Relaxed crystal structures

GdCd3 (P63/mmc), relaxed in r2SCAN:
{"group": "P6_3/mmc", "cell": {"a": 6.649, "c": 4.943}, "sites": [["Gd", "2c", "1/3", "2/3", 0.25], ["Cd", "6h", 0.8404, 0.6808, 0.25]]}

GdPt3 (P63/mmc), relaxed in r2SCAN:
{"group": "P6_3/mmc", "cell": {"a": 5.87, "c": 4.754}, "sites": [["Gd", "2c", "1/3", "2/3", 0.25], ["Pt", "6h", 0.8408, 0.6816, 0.25]]}

Sc3In (P63/mmc), relaxed in r2SCAN:
{"group": "P6_3/mmc", "cell": {"a": 6.402, "c": 5.215}, "sites": [["In", "2c", "1/3", "2/3", 0.25], ["Sc", "6h", 0.8307, 0.6614, 0.25]]}

Sc3Bi (P63/mmc), relaxed in r2SCAN:
{"group": "P6_3/mmc", "cell": {"a": 6.403, "c": 5.319}, "sites": [["Bi", "2c", "1/3", "2/3", 0.25], ["Sc", "6h", 0.8329, 0.6658, 0.25]]}

YBi3 (P63/mmc), relaxed in r2SCAN:
{"group": "P6_3/mmc", "cell": {"a": 6.83, "c": 5.993}, "sites": [["Y", "2c", "1/3", "2/3", 0.25], ["Bi", "6h", 0.825, 0.65, 0.25]]}

YTl3 (P63/mmc), relaxed in r2SCAN:
{"group": "P6_3/mmc", "cell": {"a": 6.751, "c": 5.412}, "sites": [["Y", "2c", "1/3", "2/3", 0.25], ["Tl", "6h", 0.8345, 0.669, 0.25]]}

ScGa3 (P63/mmc), relaxed in r2SCAN:
{"group": "P6_3/mmc", "cell": {"a": 5.956, "c": 4.462}, "sites": [["Sc", "2c", "1/3", "2/3", 0.25], ["Ga", "6h", 0.8463, 0.6926, 0.25]]}

ZrGa3 (P63/mmc), relaxed in r2SCAN:
{"group": "P6_3/mmc", "cell": {"a": 5.829, "c": 4.633}, "sites": [["Zr", "2c", "1/3", "2/3", 0.25], ["Ga", "6h", 0.847, 0.694, 0.25]]}

Ga (P63/mmc), relaxed in r2SCAN:
{"group": "P6_3/mmc", "cell": {"a": 2.886, "c": 4.986}, "sites": [["Ga", "2c", "1/3", "2/3", 0.25]]}

LuGa3 (P63/mmc), relaxed in r2SCAN:
{"group": "P6_3/mmc", "cell": {"a": 6.115, "c": 4.492}, "sites": [["Lu", "2c", "1/3", "2/3", 0.25], ["Ga", "6h", 0.851, 0.702, 0.25]]}

Pd3Bi (P63/mmc), relaxed in r2SCAN:
{"group": "P6_3/mmc", "cell": {"a": 5.786, "c": 4.769}, "sites": [["Bi", "2c", "1/3", "2/3", 0.25], ["Pd", "6h", 0.8363, 0.6726, 0.25]]}

Zr3Bi (P63/mmc), relaxed in r2SCAN:
{"group": "P6_3/mmc", "cell": {"a": 6.339, "c": 5.284}, "sites": [["Bi", "2c", "1/3", "2/3", 0.25], ["Zr", "6h", 0.8361, 0.6722, 0.25]]}

VGa3 (C2/m), relaxed in r2SCAN:
{"group": "C2/m", "cell": {"a": 9.212, "b": 5.264, "c": 5.107, "beta": 103.03}, "sites": [["V", "4i", 0.1334, 0, 0.309], ["Ga", "4i", 0.3742, 0, 0.694], ["Ga", "8j", 0.1263, 0.2451, 0.7999]]}

VGa3 (C2/m), no spin, relaxed in r2SCAN:
{"group": "C2/m", "cell": {"a": 9.139, "b": 5.243, "c": 5.104, "beta": 104.21}, "sites": [["V", "4i", 0.1328, 0, 0.3057], ["Ga", "4i", 0.3742, 0, 0.6903], ["Ga", "8j", 0.1276, 0.2444, 0.797]]}
